Relaxed structures from a DFT study of acetylacetone (enol) adsorbed on hydroxylated wurtzite ZnO(0001), with 5.6 bridging OH per nm²

They can include metastable forms and reference structures, such as a clean host or a free molecule. Learned potentials proposed many of the starting structures, and made any amorphous part.

A slab (C5H20O56Zn48), relaxed in r2SCAN+rVV10 with the first 54 atoms held:
129
Lattice="11.174 0 0 -5.587 9.677 0 0 0 33" pbc="T T F"
H 0.863 1.576 5
H 6.45 1.576 5
H 0.863 4.802 5
H 6.45 4.801 5
H 0.863 8.027 5
H 6.45 8.027 5
O 0.86 1.577 5.964
O 6.447 1.577 5.964
O 3.672 3.197 5.997
O 9.259 3.197 5.997
O 0.86 4.803 5.964
O 6.447 4.803 5.964
O -1.915 6.423 5.997
O 3.672 6.423 5.997
O 0.86 8.028 5.964
O 6.447 8.029 5.964
O -1.915 9.648 5.997
O 3.672 9.649 5.997
Zn 4.475 1.585 6.592
Zn 10.062 1.585 6.592
Zn 1.898 3.19 6.626
Zn 7.486 3.19 6.626
Zn -1.112 4.81 6.592
Zn 4.475 4.81 6.592
Zn -3.688 6.416 6.626
Zn 1.899 6.416 6.626
Zn -1.112 8.036 6.592
Zn 4.475 8.036 6.592
Zn -3.688 9.642 6.626
Zn 1.898 9.642 6.626
O 4.606 1.587 8.586
O 10.193 1.587 8.586
O 1.752 3.179 8.559
O 7.339 3.179 8.559
O -0.981 4.812 8.586
O 4.606 4.812 8.586
O 1.752 6.405 8.559
O 7.339 6.405 8.559
O -0.981 8.038 8.586
O 4.606 8.038 8.586
O -3.836 9.63 8.559
O 1.752 9.63 8.559
Zn 3.638 3.2 9.166
Zn 9.225 3.2 9.166
Zn -1.949 6.425 9.166
Zn 3.638 6.425 9.166
Zn -1.949 9.651 9.166
Zn 3.638 9.651 9.166
Zn 0.864 1.565 9.272
Zn 6.451 1.565 9.272
Zn 0.864 4.791 9.272
Zn 6.451 4.79 9.272
Zn 0.864 8.016 9.272
Zn 6.451 8.016 9.272
O 3.575 3.21 11.128
O 9.179 3.224 11.141
O -1.966 6.41 11.141
O 3.613 6.442 11.116
O -1.987 9.614 11.116
O 6.461 1.561 11.208
O 0.892 4.773 11.234
O 6.433 4.807 11.209
O 0.891 8.042 11.242
O 6.45 8.011 11.221
O 3.604 9.673 11.15
O 0.878 1.551 11.251
Zn 4.543 1.578 11.648
Zn 10.136 1.616 11.726
Zn 4.536 4.823 11.73
Zn -1.024 8.027 11.739
Zn 4.549 8.044 11.745
Zn -1.007 4.813 11.762
Zn 7.333 3.193 11.887
Zn 1.812 6.401 11.882
Zn 7.377 6.398 11.901
Zn -3.781 9.594 11.912
Zn 1.797 9.666 11.949
Zn 1.788 3.162 11.958
O 4.461 1.574 13.545
O 10.117 1.719 13.687
O -0.941 4.811 13.719
O 4.457 4.845 13.659
O -1.004 8.023 13.689
O 4.503 8.089 13.679
O 7.271 3.202 13.842
O 1.834 6.406 13.853
O 7.4 6.371 13.86
O -3.754 9.519 13.906
O 7.392 0.029 13.983
O 1.77 3.089 14.008
Zn 3.734 3.179 14.325
Zn 9.149 3.292 14.274
Zn 0.822 8.029 14.332
Zn 9.321 0.055 14.37
Zn 0.759 1.426 14.406
Zn -1.897 6.433 14.371
Zn -1.861 9.651 14.419
Zn 0.847 4.8 14.531
Zn 6.252 4.827 14.524
Zn 3.715 6.465 14.488
Zn 6.303 7.964 14.542
Zn 6.176 1.597 14.566
O 10.923 0.15 15.698
O 5.326 3.209 15.683
O 5.455 6.46 15.678
O 4.96 0.445 15.881
O 8.943 3.805 16.287
O -1.472 6.246 16.282
O 0.493 7.543 16.332
H -1.959 4.799 16.377
H -0.31 9.353 16.37
H 5.16 2.781 16.529
H 10.841 0.267 16.648
H 8.021 3.731 16.559
C 0.673 5.136 16.622
H 5.21 6.488 16.608
H 1.449 7.324 16.565
O 2.705 6.355 16.749
C 2.055 5.266 16.903
C -0.238 6.351 16.854
H 2.437 3.135 17.047
H 0.231 4.219 17.013
H 3.872 4.193 17.218
C 2.813 4.084 17.435
C -0.405 6.613 18.351
H 2.677 4.067 18.522
H -1.019 7.504 18.485
H -0.911 5.763 18.812
H 0.56 6.759 18.84

A slab (C5H20O56Zn48), relaxed in r2SCAN+rVV10 with the first 54 atoms held:
129
Lattice="11.174 0 0 -5.587 9.677 0 0 0 33" pbc="T T F"
H 0.863 1.576 5
H 6.45 1.576 5
H 0.863 4.802 5
H 6.45 4.801 5
H 0.863 8.027 5
H 6.45 8.027 5
O 0.86 1.577 5.964
O 6.447 1.577 5.964
O 3.672 3.197 5.997
O 9.259 3.197 5.997
O 0.86 4.803 5.964
O 6.447 4.803 5.964
O -1.915 6.423 5.997
O 3.672 6.423 5.997
O 0.86 8.028 5.964
O 6.447 8.029 5.964
O -1.915 9.648 5.997
O 3.672 9.649 5.997
Zn 4.475 1.585 6.592
Zn 10.062 1.585 6.592
Zn 1.898 3.19 6.626
Zn 7.486 3.19 6.626
Zn -1.112 4.81 6.592
Zn 4.475 4.81 6.592
Zn -3.688 6.416 6.626
Zn 1.899 6.416 6.626
Zn -1.112 8.036 6.592
Zn 4.475 8.036 6.592
Zn -3.688 9.642 6.626
Zn 1.898 9.642 6.626
O 4.606 1.587 8.586
O 10.193 1.587 8.586
O 1.752 3.179 8.559
O 7.339 3.179 8.559
O -0.981 4.812 8.586
O 4.606 4.812 8.586
O 1.752 6.405 8.559
O 7.339 6.405 8.559
O -0.981 8.038 8.586
O 4.606 8.038 8.586
O -3.836 9.63 8.559
O 1.752 9.63 8.559
Zn 3.638 3.2 9.166
Zn 9.225 3.2 9.166
Zn -1.949 6.425 9.166
Zn 3.638 6.425 9.166
Zn -1.949 9.651 9.166
Zn 3.638 9.651 9.166
Zn 0.864 1.565 9.272
Zn 6.451 1.565 9.272
Zn 0.864 4.791 9.272
Zn 6.451 4.79 9.272
Zn 0.864 8.016 9.272
Zn 6.451 8.016 9.272
O 3.55 3.209 11.127
O 9.167 3.15 11.144
O -1.991 6.439 11.125
O -1.944 9.637 11.121
O 3.628 9.62 11.126
O 0.84 1.569 11.213
O 6.476 1.616 11.22
O 0.863 4.806 11.216
O 3.621 6.425 11.153
O 0.886 7.983 11.234
O 6.452 8.036 11.224
O 6.481 4.819 11.251
Zn 4.554 1.608 11.655
Zn -1.054 4.795 11.668
Zn 4.559 4.794 11.706
Zn -1.02 8.02 11.747
Zn 10.131 1.551 11.791
Zn 4.567 8.033 11.807
Zn 1.798 9.64 11.811
Zn 1.719 3.175 11.924
Zn 1.815 6.366 11.946
Zn 7.39 6.458 11.935
Zn -3.782 9.654 11.871
Zn 7.379 3.214 11.971
O 4.573 1.684 13.581
O -1.166 4.771 13.566
O 10.078 1.485 13.737
O 4.549 4.722 13.651
O -0.988 8.033 13.712
O 1.935 0.025 13.799
O 4.567 8.029 13.763
O 1.764 9.642 13.767
O 1.645 3.16 13.902
O -3.757 6.534 13.934
O 1.846 6.316 13.967
O 7.325 3.241 14.055
Zn 3.537 3.188 14.22
Zn 3.796 0.029 14.271
Zn 0.851 7.973 14.308
Zn 6.361 1.541 14.386
Zn 9.293 3.159 14.392
Zn -1.859 6.398 14.418
Zn 3.77 6.365 14.418
Zn 6.342 4.947 14.453
Zn 3.616 9.589 14.456
Zn 0.71 1.49 14.624
Zn 0.56 4.751 14.592
Zn 6.405 8.158 14.588
O -0.374 3.173 15.739
O 5.316 6.16 15.747
O 5.204 0.588 15.815
O -0.579 5.958 15.861
O -5.058 9.612 15.92
H 4.304 1.857 16.244
O 3.749 2.703 16.26
H -0.177 6.691 16.343
O 0.911 8.37 16.325
H 1.918 8.553 16.374
O 3.212 9.324 16.427
H 5.32 9.521 16.459
H -0.537 3.641 16.565
H 2.915 2.484 16.69
H 5.197 5.997 16.686
C 0.29 9.587 16.85
C 8.292 0.599 17.232
H 10.079 1.764 17.317
C 6.962 0.773 17.427
H -1.491 8.522 17.398
C -0.728 9.136 17.884
C 9.313 1.382 17.993
H 6.636 1.54 18.119
H 4.373 0.328 18.333
H 8.865 2.208 18.545
H 9.808 0.714 18.706
H -0.25 8.554 18.671

A slab (C5H20O56Zn48), relaxed in r2SCAN+rVV10 with the first 54 atoms held:
129
Lattice="11.174 0 0 -5.587 9.677 0 0 0 33" pbc="T T F"
H 0.863 1.576 5
H 6.45 1.576 5
H 0.863 4.802 5
H 6.45 4.801 5
H 0.863 8.027 5
H 6.45 8.027 5
O 0.86 1.577 5.964
O 6.447 1.577 5.964
O 3.672 3.197 5.997
O 9.259 3.197 5.997
O 0.86 4.803 5.964
O 6.447 4.803 5.964
O -1.915 6.423 5.997
O 3.672 6.423 5.997
O 0.86 8.028 5.964
O 6.447 8.029 5.964
O -1.915 9.648 5.997
O 3.672 9.649 5.997
Zn 4.475 1.585 6.592
Zn 10.062 1.585 6.592
Zn 1.898 3.19 6.626
Zn 7.486 3.19 6.626
Zn -1.112 4.81 6.592
Zn 4.475 4.81 6.592
Zn -3.688 6.416 6.626
Zn 1.899 6.416 6.626
Zn -1.112 8.036 6.592
Zn 4.475 8.036 6.592
Zn -3.688 9.642 6.626
Zn 1.898 9.642 6.626
O 4.606 1.587 8.586
O 10.193 1.587 8.586
O 1.752 3.179 8.559
O 7.339 3.179 8.559
O -0.981 4.812 8.586
O 4.606 4.812 8.586
O 1.752 6.405 8.559
O 7.339 6.405 8.559
O -0.981 8.038 8.586
O 4.606 8.038 8.586
O -3.836 9.63 8.559
O 1.752 9.63 8.559
Zn 3.638 3.2 9.166
Zn 9.225 3.2 9.166
Zn -1.949 6.425 9.166
Zn 3.638 6.425 9.166
Zn -1.949 9.651 9.166
Zn 3.638 9.651 9.166
Zn 0.864 1.565 9.272
Zn 6.451 1.565 9.272
Zn 0.864 4.791 9.272
Zn 6.451 4.79 9.272
Zn 0.864 8.016 9.272
Zn 6.451 8.016 9.272
O 3.579 3.196 11.131
O 9.172 3.195 11.122
O -2.006 6.42 11.127
O 3.581 6.42 11.127
O -2.008 9.645 11.13
O 3.584 9.646 11.121
O 0.897 1.576 11.233
O 6.467 1.576 11.226
O 0.891 4.803 11.233
O 6.468 4.801 11.229
O 0.882 8.028 11.229
O 6.478 8.026 11.233
Zn 4.552 1.582 11.68
Zn 10.149 1.582 11.662
Zn -1.028 4.808 11.671
Zn 4.553 4.808 11.685
Zn -1.033 8.033 11.684
Zn 4.559 8.034 11.671
Zn 7.368 3.186 11.947
Zn 1.781 9.642 11.947
Zn 1.781 3.191 11.968
Zn 1.78 6.421 11.957
Zn 7.368 6.408 11.956
Zn -3.806 9.638 11.969
O 4.521 1.583 13.608
O 10.136 1.583 13.583
O -1.049 4.807 13.596
O 4.523 4.814 13.613
O -1.065 8.03 13.611
O 4.538 8.038 13.596
O 7.395 3.183 13.942
O 1.808 9.65 13.941
O 1.788 3.203 13.99
O 1.795 6.436 13.968
O 7.382 6.398 13.967
O -3.798 9.631 13.991
Zn 3.716 3.194 14.32
Zn 9.303 3.188 14.296
Zn -1.876 6.411 14.31
Zn 3.711 6.434 14.31
Zn -1.869 9.649 14.323
Zn 3.715 9.655 14.297
Zn 0.67 1.579 14.559
Zn 6.268 1.578 14.565
Zn 0.671 4.827 14.552
Zn 6.265 4.787 14.566
Zn 6.259 8.009 14.552
Zn 0.675 8.05 14.571
O -0.357 3.181 15.717
O 5.324 3.209 15.678
O -0.318 6.405 15.704
O 5.269 6.445 15.704
O -0.264 9.638 15.679
O 5.225 9.671 15.717
H 10.577 0.033 16.648
H -0.595 3.157 16.648
H 5.252 3.2 16.637
H -0.35 9.647 16.639
H -0.431 6.393 16.658
H 5.16 6.49 16.658
H -2.413 8.153 16.848
H 3.198 4.645 16.907
H 1.533 4.001 16.983
H -4.068 8.813 16.983
H 1.464 1.553 17.053
C 2.43 1.558 17.54
C 2.477 4.091 17.519
C -3.112 8.696 17.494
C 3.04 2.757 17.843
C 3.088 0.336 17.858
O 4.211 0.332 18.434
O 4.209 2.78 18.448
H 2.334 4.664 18.439
H -3.239 8.095 18.397
H 4.444 1.773 18.579

A slab (C5H20O56Zn48), relaxed in r2SCAN+rVV10 with the first 54 atoms held:
129
Lattice="11.174 0 0 -5.587 9.677 0 0 0 33" pbc="T T F"
H 0.863 1.576 5
H 6.45 1.576 5
H 0.863 4.802 5
H 6.45 4.801 5
H 0.863 8.027 5
H 6.45 8.027 5
O 0.86 1.577 5.964
O 6.447 1.577 5.964
O 3.672 3.197 5.997
O 9.259 3.197 5.997
O 0.86 4.803 5.964
O 6.447 4.803 5.964
O -1.915 6.423 5.997
O 3.672 6.423 5.997
O 0.86 8.028 5.964
O 6.447 8.029 5.964
O -1.915 9.648 5.997
O 3.672 9.649 5.997
Zn 4.475 1.585 6.592
Zn 10.062 1.585 6.592
Zn 1.898 3.19 6.626
Zn 7.486 3.19 6.626
Zn -1.112 4.81 6.592
Zn 4.475 4.81 6.592
Zn -3.688 6.416 6.626
Zn 1.899 6.416 6.626
Zn -1.112 8.036 6.592
Zn 4.475 8.036 6.592
Zn -3.688 9.642 6.626
Zn 1.898 9.642 6.626
O 4.606 1.587 8.586
O 10.193 1.587 8.586
O 1.752 3.179 8.559
O 7.339 3.179 8.559
O -0.981 4.812 8.586
O 4.606 4.812 8.586
O 1.752 6.405 8.559
O 7.339 6.405 8.559
O -0.981 8.038 8.586
O 4.606 8.038 8.586
O -3.836 9.63 8.559
O 1.752 9.63 8.559
Zn 3.638 3.2 9.166
Zn 9.225 3.2 9.166
Zn -1.949 6.425 9.166
Zn 3.638 6.425 9.166
Zn -1.949 9.651 9.166
Zn 3.638 9.651 9.166
Zn 0.864 1.565 9.272
Zn 6.451 1.565 9.272
Zn 0.864 4.791 9.272
Zn 6.451 4.79 9.272
Zn 0.864 8.016 9.272
Zn 6.451 8.016 9.272
O 3.599 3.23 11.127
O 9.24 3.183 11.143
O 3.611 6.432 11.11
O -1.991 9.668 11.144
O 3.584 9.653 11.143
O 0.892 1.558 11.243
O 6.401 1.567 11.208
O 0.893 4.829 11.217
O 6.472 4.792 11.22
O -1.963 6.375 11.154
O 0.854 8.05 11.199
O 6.473 7.985 11.247
Zn 4.555 4.833 11.735
Zn -1.04 8.034 11.69
Zn 4.542 8.028 11.733
Zn 4.514 1.626 11.785
Zn 10.161 1.556 11.751
Zn 7.387 3.146 11.819
Zn -0.978 4.784 11.794
Zn 1.794 3.216 11.911
Zn 7.403 6.372 11.928
Zn 1.804 6.46 11.896
Zn -3.796 9.604 11.916
Zn 1.746 9.653 11.907
O -1.125 8.037 13.618
O 10.191 1.507 13.721
O 4.388 1.72 13.725
O 4.623 4.92 13.658
O 4.528 8.06 13.66
O 7.427 3.07 13.769
O -0.9 4.712 13.762
O 1.823 6.627 13.823
O 7.27 0.034 13.878
O 1.746 3.226 13.877
O 7.457 6.28 13.98
O -3.819 9.524 13.958
Zn 3.698 0.001 14.341
Zn 0.868 1.567 14.333
Zn 9.288 3.134 14.287
Zn -1.774 6.359 14.341
Zn 3.564 9.627 14.284
Zn 6.408 4.628 14.358
Zn 6.334 7.874 14.41
Zn 3.66 3.414 14.518
Zn 3.699 6.436 14.539
Zn 0.654 8.096 14.528
Zn 6.212 1.611 14.565
Zn 0.969 4.992 14.595
O 5.548 3.281 15.707
O 2.765 4.913 15.731
O -0.211 6.463 15.7
O -0.34 9.671 15.699
O 5.217 7.177 15.963
O 0.607 1.498 16.349
O 9.333 2.972 16.294
O 3.978 9.486 16.297
H 4.487 8.627 16.359
H 10.208 0.528 16.462
H 5.658 3.308 16.661
H 2.797 4.937 16.69
H -0.27 6.499 16.658
H 5.574 6.619 16.659
H -0.435 9.658 16.655
H 3.037 2.279 16.987
H -2.527 5.345 17.104
C 0.917 2.391 17.205
C -1.259 3.63 17.198
C 0.06 3.407 17.644
C 2.298 2.284 17.795
C -2.075 4.709 17.87
H 2.384 1.323 18.309
H 0.436 4.065 18.418
H 8.281 4.231 18.415
H 2.532 3.086 18.494
H -1.5 5.32 18.566
